Relaxed point defects in MgP2N4 (I-4)

Each is one defect in a periodic cell, named by the atoms that it adds and removes. Nearby atoms may have rearranged, and its site needn't be the most stable one. Unless it was free, the lattice is the bulk crystal's, which may come from another functional.

One interstitial N atom (Mg12N49P24, charge -1), relaxed in r2SCAN+rVV10:
85
Lattice="4.6047 -4.6047 7.071 -4.6047 4.6047 7.071 -4.6047 -9.2095 0" pbc="T T T"
P -4.536 -9.253 0.099
N -3.831 -8.028 0.933
N -0.558 -1.193 1.063
P -4.639 -6.874 1.749
P 0.325 -2.418 1.756
N -1.925 -3.132 2.25
N -5.773 -7.623 2.631
N -3.511 -6.116 2.639
N 1.414 -1.607 2.62
N -0.561 -3.288 2.747
Mg -0.019 -0.13 3.236
P -2.58 -2.276 3.43
P -2.358 -6.891 3.501
Mg -4.642 -4.535 3.455
Mg 0.092 -4.697 3.945
N -1.633 -1.155 4.196
N -3.071 -8.137 4.302
N -1.449 -10.366 4.444
N -6.19 -5.691 4.41
N -3.035 1.206 4.419
N -1.662 -5.759 4.451
N -3.185 -3.378 4.523
N 1.709 -3.445 4.554
P -2.308 -9.238 5.235
P -2.274 -0.03 5.164
P -2.388 -4.558 5.279
P -6.929 -4.544 5.323
P 2.362 -4.656 5.406
N -3.46 -0.761 6.014
N -1.109 0.663 6.048
N -3.43 -9.996 6.136
N -1.22 -8.445 6.134
N -1.156 -3.845 6.09
N 1.134 -5.383 6.207
N -8.037 -5.336 6.194
N -3.498 -5.307 6.198
N -5.802 -3.818 6.234
N 1.143 -9.875 6.291
N 3.46 -3.953 6.349
Mg -6.787 -6.909 6.738
Mg -2.369 -6.892 6.9
Mg -2.341 -2.302 6.936
Mg 2.278 -2.338 7.007
P -4.528 0.045 6.972
P 0.008 -0.039 6.997
P -0.094 -9.155 7.077
P -4.635 -4.573 7.101
P -0.06 -4.603 7.051
Mg -6.893 -2.228 7.137
Mg 2.342 -6.981 7.424
N -3.655 1.213 7.685
N -0.809 -10.365 7.927
N -3.882 -8.047 7.855
N -5.369 -5.785 7.933
N -0.911 -5.715 7.877
N 0.699 -3.451 7.926
N -0.765 -1.18 7.89
N -5.264 -1.092 7.885
N 0.518 -7.964 7.966
N -3.867 -3.414 7.984
P -4.608 -6.942 8.802
P -0.229 -6.83 8.83
P -0.033 -2.307 8.815
P -4.587 -2.208 8.835
N -1.309 -7.639 9.723
N -3.516 -6.145 9.703
N -5.775 -2.956 9.666
N -1.155 -3.031 9.741
N 1.117 -1.542 9.689
N -5.646 -7.742 9.759
N 0.805 -6.055 9.799
N -3.463 -1.517 9.779
Mg -4.627 -4.549 10.487
P -2.316 -11.471 10.574
P -2.406 -6.874 10.637
P -2.312 -2.294 10.631
P -6.757 -6.963 10.655
Mg 0.015 -0.053 10.67
Mg -0.103 -4.52 10.834
N -3.119 -8.029 11.544
N -1.668 -5.742 11.542
N -3.089 -3.458 11.477
N -1.54 -1.172 11.541
P -2.362 -4.565 12.415
N -1.146 -3.821 13.21

One interstitial N atom (Mg12N49P24, charge -3), loosely relaxed in r2SCAN+rVV10:
85
Lattice="4.6047 -4.6047 7.071 -4.6047 4.6047 7.071 -4.6047 -9.2095 0" pbc="T T T"
N -0.733 -1.175 0.733
N -3.87 -8.042 0.809
N -3.3 -5.538 1.392
P -4.446 -6.759 1.719
P 0.016 -2.235 1.701
N -5.957 -7.679 2.443
N -1.13 -2.997 2.568
N 1.129 -1.469 2.623
Mg -4.502 -4.699 3.208
N -3.849 -6.855 3.259
Mg -0.075 -4.596 3.417
P -2.304 -2.255 3.432
Mg -4.525 -8.888 3.579
P -2.321 -7.054 3.742
N -6.157 -5.713 4.349
N -3.058 -3.453 4.284
N 1.497 -3.47 4.295
N -1.539 -1.118 4.329
N -1.59 -5.728 4.42
N -1.569 -10.458 4.461
N -3.029 1.189 4.484
N -2.861 -8.157 4.822
P -6.874 -4.54 5.218
P -2.353 -4.551 5.252
P 2.238 -4.51 5.282
P -2.248 -0.015 5.265
P -2.146 -9.395 5.539
N -8.082 -5.271 6.046
N -1.226 -3.774 6.145
N -1.056 0.704 6.111
N -0.925 -8.631 6.24
N -3.465 -5.296 6.157
N 1.096 -5.236 6.162
N -5.781 -3.814 6.186
N 3.385 -3.791 6.17
N -3.362 -0.755 6.195
N -5.694 0.657 6.196
N -3.359 -10.1 6.389
Mg -2.251 -7.018 6.835
Mg -6.904 -6.892 6.82
Mg 2.335 -6.88 6.791
P -0.089 -4.54 7.041
P -4.548 -9.24 7.091
P -4.633 -4.593 7.052
P -4.52 -0.023 7.096
Mg -2.347 -2.297 7.152
Mg -6.904 -2.217 7.186
P 0.291 -9.37 7.289
Mg 2.336 -2.454 7.496
N 0.833 -7.839 7.79
N -3.843 -8.026 7.937
N -5.386 -5.792 7.861
N -0.823 -5.711 7.883
N -3.797 1.202 7.923
N -0.904 -10.334 8.01
N -3.888 -3.48 7.995
N 0.61 -3.434 8.009
N -5.2 -1.178 8.001
N -0.808 -1.11 7.986
P 0.033 -6.838 8.711
P -4.614 -6.876 8.802
P -4.611 -2.362 8.925
P -0.078 -2.25 8.874
N -1.098 -7.619 9.595
N -5.756 -7.627 9.689
N -3.488 -6.11 9.698
N 1.137 -6.078 9.664
N -5.756 -3.097 9.828
N -1.197 -3.006 9.76
N -3.484 -1.588 9.807
N 1.045 -1.527 9.775
P -2.305 -11.505 10.537
P -2.25 -6.863 10.478
Mg 0.059 -4.536 10.524
P -2.335 2.328 10.559
Mg -4.61 -9.141 10.69
P -2.308 -2.27 10.68
Mg -4.564 -4.658 11.042
N -1.477 -5.688 11.324
N -2.979 -8.012 11.379
N -1.579 -1.096 11.55
N -2.968 -3.402 11.615
P -2.22 -4.666 12.343
N -3.415 -5.447 13.037
P -4.613 -9.149 14.073

One interstitial N atom (Mg12N49P24, charge +2, atomic moments summing to 0.7 μB), loosely relaxed in r2SCAN+rVV10:
85
Lattice="4.6047 -4.6047 7.071 -4.6047 4.6047 7.071 -4.6047 -9.2095 0" pbc="T T T"
P 0.032 -0.062 0.094
N -0.718 -1.17 0.985
N -3.792 -8.117 1.284
P 0.032 -2.356 1.827
P -4.718 -6.775 1.885
N -1.607 -7.557 2.297
N -5.87 -7.638 2.583
N -1.112 -3.112 2.694
N 1.142 -1.588 2.711
N -3.687 -6.013 2.843
Mg -0.061 0.003 3.453
P -2.298 -11.502 3.594
P -2.521 -6.828 3.591
P -2.268 -2.347 3.569
Mg 0.019 -4.592 3.703
Mg -4.69 -4.496 3.881
N -3.14 1.093 4.333
N -1.571 -10.319 4.447
N -3.119 -8.077 4.402
N -6.3 -5.821 4.385
N -1.562 -5.817 4.383
N -1.553 -1.146 4.412
N -2.981 -3.47 4.525
N 1.613 -3.428 4.545
P -2.336 0.014 5.243
P -2.347 -9.186 5.316
P -6.919 -4.656 5.283
P -2.242 -4.669 5.333
P 2.364 -4.618 5.359
N -5.585 -3.969 5.919
N -3.466 -0.722 6.14
N -1.193 0.772 6.127
N -3.473 -9.941 6.191
N -1.194 -8.44 6.189
N -3.356 -5.411 6.246
N -1.067 -3.944 6.16
N 1.241 -5.381 6.254
N 3.533 -3.888 6.278
N -7.95 -5.295 6.353
Mg -6.579 -2.199 6.437
Mg -2.318 -2.331 6.874
P -0.007 -9.208 7.024
P -4.572 -4.652 7.024
Mg 2.257 -2.32 7.044
P -0.059 0.007 7.029
P -4.592 0.062 7.01
P 0.051 -4.655 7.112
Mg -2.272 2.271 7.1
Mg -2.29 -6.949 7.229
Mg 2.312 -6.925 7.21
N -0.732 -10.428 7.844
N -5.388 -1.106 7.811
N 0.74 -8.102 7.945
N -5.352 -5.75 7.933
N -3.944 -3.418 7.898
N -0.831 -1.17 7.865
N -3.844 1.168 7.941
N -3.925 -8.069 7.965
N -0.703 -5.79 8.02
N 0.722 -3.457 7.99
N -6.989 -3.323 8.227
P -4.685 -2.236 8.696
P -4.635 -6.899 8.833
P -0.093 -2.286 8.779
P 0.023 -6.982 8.863
N -1.258 -3.021 9.641
N -5.765 -7.616 9.745
N 1.173 -6.255 9.736
N -3.455 -6.18 9.71
N 1.033 -1.541 9.68
N -1.148 -7.689 9.753
N -3.678 -1.595 9.769
Mg -0.038 -4.624 10.41
Mg -4.626 -9.178 10.524
P 2.163 -2.324 10.549
P -2.308 -6.918 10.603
P -2.372 -2.267 10.557
Mg -4.51 -4.764 10.84
N -1.593 -1.097 11.405
N -3.059 -8.049 11.547
N -1.557 -5.739 11.508
N -3.079 -3.418 11.459
P -2.295 -4.509 12.341
N -3.476 -5.307 13.143
N -1.164 -3.775 13.228

One interstitial N atom (Mg12N49P24, charge -2, atomic moments summing to 0.7 μB), loosely relaxed in r2SCAN+rVV10:
85
Lattice="4.6047 -4.6047 7.071 -4.6047 4.6047 7.071 -4.6047 -9.2095 0" pbc="T T T"
N -0.77 -1.207 0.818
N -3.858 -8.093 0.924
N -3.27 -5.664 0.981
P -4.46 -6.713 1.685
P -0.005 -2.331 1.707
N -5.752 -7.6 2.562
N -1.128 -3.082 2.616
N 1.133 -1.574 2.591
N -1.14 -7.625 2.744
N -3.62 -6.221 3.064
Mg -4.547 -9.106 3.355
P -6.863 -6.908 3.489
Mg -0.014 -4.621 3.546
P -2.274 -2.298 3.491
Mg -4.643 -4.556 3.647
P -2.311 -6.916 3.674
N -1.498 -1.123 4.327
N -1.609 -10.404 4.413
N -6.182 -5.757 4.445
N 1.534 -3.467 4.373
N -3.012 -3.446 4.406
N -3.014 1.141 4.397
N -3.026 -8.124 4.514
N -1.512 -5.749 4.531
P -2.246 -0.016 5.246
P -6.915 -4.598 5.292
P -2.292 -4.569 5.335
P 2.284 -4.541 5.319
P -2.276 -9.28 5.378
N -3.392 -0.768 6.129
N -1.099 -8.529 6.166
N -8.08 -5.314 6.162
N -3.434 -5.322 6.206
N 1.133 -5.277 6.192
N -5.738 -3.866 6.16
N -1.175 -3.787 6.223
N 3.417 -3.815 6.223
N -1.131 0.721 6.167
N -3.437 -10.019 6.256
Mg 2.3 -6.915 6.881
Mg -2.304 2.298 6.947
Mg -2.246 -6.957 6.976
Mg -6.849 -2.322 6.994
P -4.553 -0.053 7.042
P -0.018 -13.789 7.095
P -4.584 -9.216 7.074
P -4.605 -4.612 7.09
P -0.025 -4.558 7.096
P 0.149 -9.328 7.16
Mg -2.33 -2.277 7.16
Mg 2.303 -2.33 7.267
N 0.746 -7.898 7.806
N -3.853 -8.028 7.939
N -5.377 -5.785 7.911
N -5.205 -1.221 7.925
N -3.836 1.151 7.888
N -0.94 -10.298 7.994
N -0.777 -5.698 7.978
N -3.865 -3.488 8.011
N 0.715 -3.429 8.012
N -0.761 -1.124 7.992
P -4.616 -6.893 8.826
P 0.022 -6.882 8.778
P -4.594 -2.333 8.896
P -0.007 -2.258 8.872
N -5.752 -7.655 9.706
N -1.12 -7.648 9.668
N 1.155 -6.159 9.708
N -3.49 -6.143 9.726
N -1.14 -3.004 9.752
N -3.444 -1.549 9.752
N 1.126 -1.528 9.758
P -2.282 -6.89 10.538
Mg 0.045 -4.585 10.535
Mg -4.593 -9.171 10.63
P -2.275 -2.25 10.638
P -2.326 2.299 10.57
Mg -4.596 -4.615 10.953
N -1.51 -5.716 11.377
N -3.005 -8.046 11.458
N -2.978 -3.379 11.54
N -1.545 -1.092 11.535
P -2.287 -4.636 12.312
N -3.581 -5.381 12.894
N -1.163 -3.958 13.269

One interstitial P atom (Mg12N48P25, charge +5), loosely relaxed in r2SCAN+rVV10:
85
Lattice="4.6047 -4.6047 7.071 -4.6047 4.6047 7.071 -4.6047 -9.2095 0" pbc="T T T"
P -1.959 -2.807 0.675
N -0.817 -1.327 0.762
N -3.936 -8.112 0.904
P -4.593 -6.955 1.839
P 0.17 -2.252 1.75
N -1.283 -3.033 2.314
N -5.733 -7.663 2.726
N -3.409 -6.194 2.66
N 1.109 -1.489 2.74
Mg 0.041 -4.561 3.32
P -2.26 -11.491 3.585
P -6.899 -6.906 3.595
P -2.278 -6.924 3.559
Mg -4.611 -4.656 3.614
P -2.367 -2.261 3.552
Mg -4.583 -9.15 3.774
N -2.989 -3.51 4.331
N -1.501 -10.316 4.442
N -1.462 -5.748 4.432
N 1.532 -3.454 4.38
N -1.533 -1.208 4.416
N -2.972 -8.023 4.525
N -6.156 -5.764 4.506
N -3.028 1.135 4.497
Mg 0.062 -6.872 5.349
P -6.894 -4.566 5.329
P -2.261 -4.584 5.32
P 2.286 -4.594 5.273
P -2.265 -0.039 5.313
P -2.238 -9.202 5.355
N 1.113 -5.337 6.14
N -1.076 0.673 6.138
N -3.349 -9.954 6.245
N -8.086 -5.323 6.16
N -3.417 -5.33 6.169
N -5.749 -3.846 6.233
N -1.155 -3.812 6.202
N 3.371 -3.828 6.203
N -3.439 -0.759 6.21
N -1.028 -8.414 6.253
N -5.881 0.804 6.544
Mg -6.772 -6.878 6.847
P 0.071 -9.292 7.101
P -4.56 -9.248 7.102
P -4.578 -4.608 7.081
P 0.015 -4.531 7.069
Mg -2.289 -11.501 7.188
Mg -6.867 -2.38 7.235
Mg -2.265 -2.319 7.157
P -4.458 -0.041 7.209
Mg -2.394 -6.858 7.265
N 1.006 -7.901 7.912
N -0.711 -5.768 7.887
N -3.858 -8.094 7.999
N -5.31 -5.774 7.969
N -3.828 -3.469 8.001
N 0.769 -3.454 7.996
N -0.719 -1.176 7.979
N -3.702 1.158 8.026
N -0.678 -10.315 8.065
N -5.273 -1.134 8.08
P -4.585 -6.934 8.854
P 0.042 -6.781 8.862
P -4.545 -2.347 8.899
P 0.03 -2.3 8.874
N -1.025 -7.618 9.718
N -3.36 -6.182 9.663
N 1.162 -6.057 9.741
N -5.72 -7.616 9.774
N -5.709 -3.068 9.776
N -1.121 -3.06 9.751
N -3.438 -1.597 9.811
N 1.174 -1.57 9.759
Mg -4.592 -4.714 10.395
Mg -4.553 -9.189 10.593
P -2.23 -6.885 10.612
Mg 0.043 -4.527 10.622
P -2.216 -2.28 10.635
N -2.976 -8.03 11.48
N -1.499 -5.661 11.533
N -1.514 -1.117 11.502
N -3.035 -3.43 11.582
P -2.329 -4.626 12.429
N -3.388 -5.419 13.335
P -0.051 0.027 14.05

One interstitial P atom (Mg12N48P25, charge +4, atomic moments summing to 0.7 μB), loosely relaxed in r2SCAN+rVV10:
85
Lattice="4.6047 -4.6047 7.071 -4.6047 4.6047 7.071 -4.6047 -9.2095 0" pbc="T T T"
N -0.664 -1.219 0.802
N -3.87 -8.073 0.888
P 0.183 -2.227 1.747
P -4.584 -6.958 1.824
N -1.277 -2.977 2.304
N -5.712 -7.684 2.723
N -3.414 -6.195 2.669
N 1.133 -1.512 2.775
Mg 0.046 -4.544 3.304
P -2.355 -2.269 3.514
P -2.25 -11.497 3.605
P -6.881 -6.91 3.577
P -2.279 -6.926 3.56
Mg -4.597 -4.64 3.556
Mg -4.58 -9.169 3.758
N -2.979 -3.514 4.315
N -1.462 -5.749 4.433
N 1.552 -3.466 4.401
N -1.554 -1.201 4.404
N -1.491 -10.327 4.468
N -2.976 -8.033 4.52
N -6.133 -5.748 4.464
N -3.025 1.143 4.483
P -6.868 -4.559 5.305
P -2.262 -4.581 5.313
P 2.31 -4.606 5.291
P -2.276 -0.036 5.309
P -2.245 -9.208 5.362
Mg 0.045 -6.881 5.381
N -8.042 -5.311 6.139
N 1.112 -5.334 6.131
N -1.086 0.669 6.145
N -3.367 -9.962 6.243
N -3.414 -5.329 6.17
N -5.729 -3.837 6.215
N -1.157 -3.816 6.208
N 3.406 -3.848 6.211
N -3.452 -0.751 6.204
N -1.064 -8.429 6.268
N -5.853 0.806 6.514
Mg -6.79 -6.885 6.85
P -4.576 -4.607 7.077
P 0.011 -4.55 7.071
Mg -2.277 -2.311 7.145
P 0.035 -0.042 7.105
Mg -2.287 -11.523 7.16
P 0.046 -9.283 7.153
Mg -2.408 -6.871 7.245
Mg -6.855 -2.342 7.19
P -4.483 -0.018 7.206
P 2.592 -7.281 7.672
N -0.713 -5.808 7.857
N -3.868 -8.093 8.003
N 0.871 -8.055 8.017
N -5.316 -5.779 7.954
N -3.827 -3.469 8
N 0.765 -3.468 7.997
N -0.722 -1.186 7.982
N -3.699 1.163 8.028
N -0.721 -10.362 8.054
N -5.275 -1.136 8.082
P -4.592 -6.928 8.858
P 0.009 -6.845 8.85
P -4.547 -2.346 8.9
P 0.03 -2.311 8.875
N -1.076 -7.61 9.747
N -3.377 -6.166 9.67
N 1.145 -6.093 9.704
N -5.711 -7.622 9.788
N -5.703 -3.072 9.787
N -1.12 -3.07 9.757
N -3.431 -1.595 9.805
N 1.176 -1.576 9.753
Mg -4.584 -4.704 10.445
Mg -4.543 -9.195 10.62
P -2.253 -6.863 10.633
Mg 0.044 -4.556 10.619
P -2.22 -2.288 10.641
N -2.99 -8.013 11.499
N -1.519 -5.648 11.548
N -1.507 -1.129 11.507
N -3.051 -3.419 11.589
P -2.328 -4.599 12.463
N -3.411 -5.391 13.343
P -4.59 -9.172 14.071

N in place of one Mg atom (Mg11N49P24, charge +1), loosely relaxed in r2SCAN+rVV10:
84
Lattice="4.6047 -4.6047 7.071 -4.6047 4.6047 7.071 -4.6047 -9.2095 0" pbc="T T T"
N -3.843 -7.942 0.7
N -0.714 -1.039 0.921
P -4.629 -6.939 1.697
P -0.071 -2.168 1.816
N -5.9 -7.602 2.389
N -3.525 -6.284 2.687
N -1.124 -2.949 2.723
N 1.169 -1.345 2.952
N -3.544 -9.244 3.107
P -2.279 -6.95 3.391
Mg -4.671 -4.641 3.369
Mg -0.043 -4.614 3.518
P -2.358 -2.31 3.627
P -2.197 -11.58 3.727
N -2.957 -8.559 4.088
N -6.191 -5.752 4.321
N -3.09 -3.604 4.339
N -1.618 -5.91 4.409
N 1.508 -3.476 4.434
N -2.994 1.13 4.366
N -1.41 -10.497 4.609
N -1.672 -1.309 4.659
P -6.915 -4.623 5.24
P -2.368 -4.726 5.27
P 2.269 -4.622 5.325
P -2.273 0.023 5.302
P -2.239 -9.406 5.445
N -8.08 -5.354 6.12
N -1.191 -3.965 6.084
N -5.767 -3.903 6.136
N -1.203 -8.425 6.179
N -3.472 -5.45 6.209
N 1.135 -5.373 6.198
N 3.388 -3.849 6.193
N -1.12 0.769 6.18
N -3.427 -9.995 6.298
N -3.457 -0.581 6.269
Mg -2.293 -2.271 6.776
Mg -6.862 -2.267 6.902
Mg -6.907 -6.896 6.961
P -4.618 -4.618 7.045
P -0.049 -4.624 7.043
P 0.017 -9.144 7.085
Mg 2.3 -6.846 7.125
P -0.04 -0.01 7.107
P -4.601 0.11 7.156
Mg -2.325 -6.924 7.267
Mg 2.308 -2.375 7.418
N -3.849 -3.401 7.84
N 0.634 -3.452 7.924
N -0.833 -1.171 7.934
N -0.703 -10.272 7.984
N -3.908 -8.075 8.033
N 0.742 -7.991 7.98
N -5.39 -5.75 7.967
N -0.765 -5.747 7.975
N -5.357 -1.092 7.997
N -3.843 1.308 8.077
P -4.568 -2.29 8.778
P -0.099 -2.319 8.818
P -4.639 -6.882 8.858
P -0.008 -6.855 8.874
N -5.726 -3.103 9.637
N -5.792 -7.624 9.748
N -1.179 -7.6 9.716
N -3.49 -6.128 9.737
N -3.487 -1.563 9.734
N 1.068 -1.576 9.675
N 1.126 -6.146 9.787
N -1.186 -3.065 9.75
P 2.285 -2.317 10.498
P -2.321 -6.868 10.629
P -2.319 -2.284 10.612
Mg -0.002 -0.02 10.569
Mg -4.56 -4.582 10.695
Mg 0.004 -4.574 10.66
N -3.066 -8.044 11.481
N -1.57 -5.718 11.544
N -3.049 -3.415 11.531
N -1.578 -1.114 11.479
P -2.286 -4.532 12.415
N -3.445 -5.271 13.268
N -1.162 -3.773 13.324
P -4.594 -9.151 14.077

N in place of one Mg atom (Mg11N49P24, charge -1), loosely relaxed in r2SCAN+rVV10:
84
Lattice="4.6047 -4.6047 7.071 -4.6047 4.6047 7.071 -4.6047 -9.2095 0" pbc="T T T"
N -3.877 -8.082 0.85
N -0.77 -1.199 0.768
P -4.603 -7.008 1.816
P -0.016 -2.231 1.763
N 1.351 -1.648 2.347
N -5.895 -7.636 2.519
N -3.468 -6.258 2.703
N -1.138 -2.975 2.682
Mg -4.626 -4.652 3.369
Mg 0.01 -4.57 3.388
P -2.396 -2.343 3.446
P -6.894 -6.898 3.526
P -2.298 -6.923 3.623
N -0.596 -0.498 3.745
N 1.544 -3.443 4.316
N -1.573 -0.987 4.327
N -1.617 -10.338 4.357
N -6.127 -5.74 4.38
N -1.537 -5.658 4.381
N -3.112 -3.459 4.357
N -3.04 1.174 4.46
N -2.951 -7.921 4.675
P -2.329 -9.243 5.314
P -6.866 -4.631 5.305
P -2.316 -4.55 5.273
P 2.26 -4.542 5.268
P -2.316 0.138 5.446
N 3.429 -3.829 6.15
N -1.103 -8.573 6.192
N -8.04 -5.364 6.159
N -3.429 -5.306 6.166
N 1.115 -5.27 6.155
N -5.76 -3.887 6.227
N -1.209 -3.761 6.18
N -3.44 -0.749 6.208
N -3.431 -9.988 6.259
N -1.173 0.796 6.332
Mg -2.309 -6.962 6.784
Mg 2.287 -6.879 6.91
P -0.049 -4.551 7.044
P 0.042 -9.252 7.091
P -4.568 -9.194 7.12
P -4.581 -4.617 7.08
Mg -6.93 -2.359 7.09
P -4.644 -0.032 7.095
Mg -2.326 -2.272 7.231
Mg -2.267 -11.515 7.258
Mg -6.952 -6.849 7.405
N 0.776 -8.03 7.93
N -0.785 -5.767 7.862
N -0.665 -10.37 8.028
N -3.771 -8.035 7.955
N -5.268 -5.775 7.98
N -3.87 -3.455 7.982
N 0.692 -3.434 7.981
N -5.383 -1.206 7.97
N -0.746 -1.13 8.007
N -3.954 1.099 7.998
P -0.029 -6.882 8.767
P -4.511 -6.911 8.857
P -4.641 -2.344 8.872
P -0.023 -2.285 8.88
N -5.643 -7.671 9.74
N -1.123 -7.636 9.693
N 1.109 -6.113 9.673
N -1.171 -3.049 9.747
N -3.476 -1.586 9.724
N -3.422 -6.141 9.773
N -5.754 -3.073 9.788
N 1.096 -1.553 9.785
P -6.886 -6.902 10.504
P -2.262 -6.912 10.608
P -2.328 -2.308 10.634
Mg -4.593 -9.205 10.721
Mg -4.625 -4.626 10.68
Mg 0.012 -4.579 10.652
N -2.988 -8.069 11.502
N -1.516 -5.754 11.49
N -3.053 -3.471 11.531
N -1.601 -1.141 11.518
P -2.291 -4.642 12.376
N -1.158 -3.89 13.248
N -3.407 -5.397 13.272
P -0.014 -0.01 14.101

N in place of one Mg atom (Mg11N49P24, charge -3), loosely relaxed in r2SCAN+rVV10:
84
Lattice="4.6047 -4.6047 7.071 -4.6047 4.6047 7.071 -4.6047 -9.2095 0" pbc="T T T"
N -3.906 -8.067 0.808
N -0.761 -1.184 0.792
P -0.006 -2.26 1.741
P -4.623 -6.963 1.761
N -5.873 -7.605 2.509
N 1.278 -1.655 2.452
N -3.45 -6.211 2.564
N -1.167 -2.979 2.611
N -1.15 -7.631 2.775
Mg -0.047 -4.574 3.35
Mg -4.576 -4.662 3.453
P -2.328 -2.245 3.501
P -2.431 -6.914 3.696
N -3.113 -8.528 4.092
N -1.538 -5.599 4.342
N 1.523 -3.555 4.293
N -1.542 -10.575 4.401
N -6.151 -5.732 4.387
N -3.09 -3.422 4.35
N -1.63 -1.177 4.444
N -3.03 1.147 4.426
N -3.374 -7.252 4.997
P -2.37 -9.436 5.197
P -6.888 -4.615 5.304
P 2.248 -4.618 5.274
P -2.289 -4.507 5.261
P -2.277 -0.011 5.294
N -1.173 -8.605 6.017
N -8.06 -5.368 6.144
N 3.401 -3.869 6.143
N 1.123 -5.334 6.194
N -3.393 -5.178 6.224
N -5.794 -3.858 6.239
N -1.159 -3.769 6.187
N -3.478 -0.746 6.18
N -3.432 -10.064 6.258
N -1.193 0.706 6.264
Mg -2.365 -6.975 6.765
P -0.034 -9.259 6.985
Mg 2.284 -6.915 7.042
P -4.592 -4.578 7.093
P -0.055 -4.592 7.054
Mg -2.348 -2.269 7.09
P -4.628 -0.026 7.071
P 0.015 -0.036 7.067
Mg -6.938 -2.31 7.217
Mg -2.322 2.283 7.214
Mg 2.315 -2.364 7.265
N 0.685 -8.047 7.845
N -0.727 -10.374 7.924
N -3.804 -8.083 7.935
N -5.294 -5.794 7.936
N -0.819 -5.795 7.87
N -3.921 1.127 7.944
N 0.693 -3.487 8.011
N -3.899 -3.423 8.015
N -5.364 -1.161 8.006
N -0.761 -1.177 7.98
P -4.553 -6.952 8.813
P -0.047 -6.916 8.763
P -4.651 -2.313 8.925
P -0.037 -2.313 8.87
N 1.11 -6.155 9.628
N -5.7 -7.749 9.651
N -1.14 -7.671 9.698
N -3.472 -6.181 9.749
N -3.454 -1.565 9.741
N -1.169 -3.075 9.753
N 1.086 -1.564 9.765
P -2.305 2.198 10.491
P -2.29 -6.927 10.588
Mg 0.039 -4.614 10.602
P -2.328 -2.33 10.628
P 2.312 -2.311 10.588
Mg -4.687 -4.635 10.69
Mg -0.004 -0.022 10.68
N -3.025 -8.077 11.484
N -1.536 -5.756 11.45
N -3.07 -3.497 11.499
N -1.58 -1.194 11.533
P -2.304 -4.648 12.355
N -3.429 -5.408 13.232
N -1.19 -3.899 13.256
P -0.026 -0.013 14.093

N in place of one Mg atom (Mg11N49P24, charge -5), loosely relaxed in r2SCAN+rVV10:
84
Lattice="4.6047 -4.6047 7.071 -4.6047 4.6047 7.071 -4.6047 -9.2095 0" pbc="T T T"
N -3.841 -8.036 0.664
N -0.764 -1.169 0.668
P -4.55 -6.973 1.676
P -0.059 -2.237 1.678
N -3.462 -6.375 2.693
N -1.147 -2.836 2.692
Mg -4.541 -4.624 3.117
Mg -0.059 -4.585 3.099
P -2.247 -6.918 3.623
P -2.353 -2.289 3.636
N -4.606 -9.194 4.01
N -6.062 -5.712 4.198
N 1.456 -3.5 4.198
N -2.02 -10.265 4.309
N -1.49 -5.632 4.292
N -3.109 -3.574 4.307
Mg -4.242 -0.224 4.35
N -2.587 1.057 4.308
Mg -0.405 -8.935 4.381
P -3.248 -9.303 4.832
N -2.735 -7.786 4.85
P -1.36 0.096 4.836
N -1.84 -1.431 4.859
P -6.828 -4.666 5.176
P 2.219 -4.549 5.176
P -2.298 -4.609 5.252
N -8.035 -5.41 6.022
N 3.426 -3.805 6.023
N 1.132 -5.258 6.136
N -5.736 -3.959 6.133
N -3.383 -5.384 6.181
N -1.22 -3.839 6.189
N -3.868 -0.917 6.229
N -3.47 -9.909 6.348
N -0.739 -8.272 6.263
N -1.143 0.699 6.353
Mg -2.25 -7.128 6.817
Mg -2.371 -2.084 6.802
Mg 2.222 -6.851 6.94
Mg -6.828 -2.357 6.92
P -4.566 -4.665 7.035
P -0.037 -4.551 7.042
P -4.777 -0.123 7.15
Mg -2.205 -11.379 7.203
P 0.171 -9.081 7.167
Mg -2.402 2.172 7.203
P -0.004 -0.003 7.262
N -5.3 -5.831 7.9
N -0.684 -5.76 7.908
N -3.914 -3.447 7.888
N 0.697 -3.38 7.901
N -0.572 -10.231 8.046
N -4.037 1.024 8.039
N -3.803 -8.066 8.113
N -0.807 -1.153 8.114
N 0.945 -8.019 8.234
N -5.544 -1.192 8.216
P -4.542 -6.844 8.908
P 0.058 -6.792 8.9
P -4.659 -2.419 8.883
P -0.06 -2.369 8.91
N -1.332 -12.164 9.254
N -3.275 2.949 9.257
N -1.123 -7.559 9.715
N -3.475 -1.656 9.7
N -5.663 -7.599 9.814
N -3.458 -6.079 9.804
N -1.132 -3.139 9.825
N 1.06 -1.608 9.81
N 1.123 -6.044 9.876
N -5.728 -3.163 9.857
P -2.212 -11.518 10.423
P -2.392 2.307 10.427
P -2.286 -6.851 10.598
P -2.322 -2.362 10.598
Mg -0.001 0 10.649
N -2.995 -8.072 11.454
N -1.557 -5.755 11.548
N -3.063 -3.457 11.539
N -1.613 -1.14 11.451
P -2.312 -4.605 12.383
N -3.37 -5.368 13.324
N -1.25 -3.837 13.319
P -0.001 0.001 13.966
